Relaxed point defects in InSe (Fm-3m)

Each is one defect in a periodic cell, named by the atoms that it adds and removes. Nearby atoms may have rearranged, and its site needn't be the most stable one. Unless it was free, the lattice is the bulk crystal's, which may come from another functional.

One In vacancy (In26Se27), relaxed in r2SCAN:
53
Lattice="8.7926 0 -8.7926 0 -8.7926 -8.7926 -17.5853 17.5853 17.5853" pbc="T T T"
In 2.888 -5.904 -8.793
In 5.904 -2.888 -8.793
Se 2.844 -2.844 -8.793
In 0 -5.904 -5.904
In 2.929 -2.929 -5.863
Se 0 -2.844 -5.949
Se 2.844 0 -5.949
In 5.904 0 -5.904
In 0 0 -5.842
Se 0 0 -3.065
Se -2.975 -2.975 -2.975
Se -2.975 2.975 -2.975
Se 2.975 2.975 -2.975
In 0 -2.888 -2.888
In -2.888 0 -2.888
In 2.888 0 -2.888
In 0 2.888 -2.888
In -5.842 0 0
Se -3.065 0 0
Se -5.949 2.844 0
In -2.888 2.888 0
Se 0 3.065 0
In 0 5.842 0
In -5.904 5.904 0
Se -2.844 5.949 0
Se -8.793 2.844 2.844
Se -2.844 8.793 2.844
In -5.863 2.929 2.929
In -8.793 5.904 2.888
In -2.929 5.863 2.929
In -5.904 8.793 2.888
Se -2.975 2.975 2.975
Se -5.818 5.818 2.975
Se -8.793 8.793 3.065
In -8.793 8.793 5.842
In -11.722 5.863 5.863
Se -8.793 5.949 5.949
In -5.863 5.863 5.863
Se -11.637 8.793 5.949
Se -5.949 8.793 5.949
Se -8.793 11.637 5.949
In -11.722 11.722 5.863
In -5.863 11.722 5.863
Se -14.52 8.793 8.793
In -11.743 8.793 8.793
Se -8.793 8.793 8.793
Se -11.637 11.637 8.793
In -8.793 11.743 8.793
Se -8.793 14.52 8.793
In -11.722 11.722 11.722
Se -14.611 11.767 11.767
Se -11.767 14.611 11.767
Se -14.611 14.611 14.611
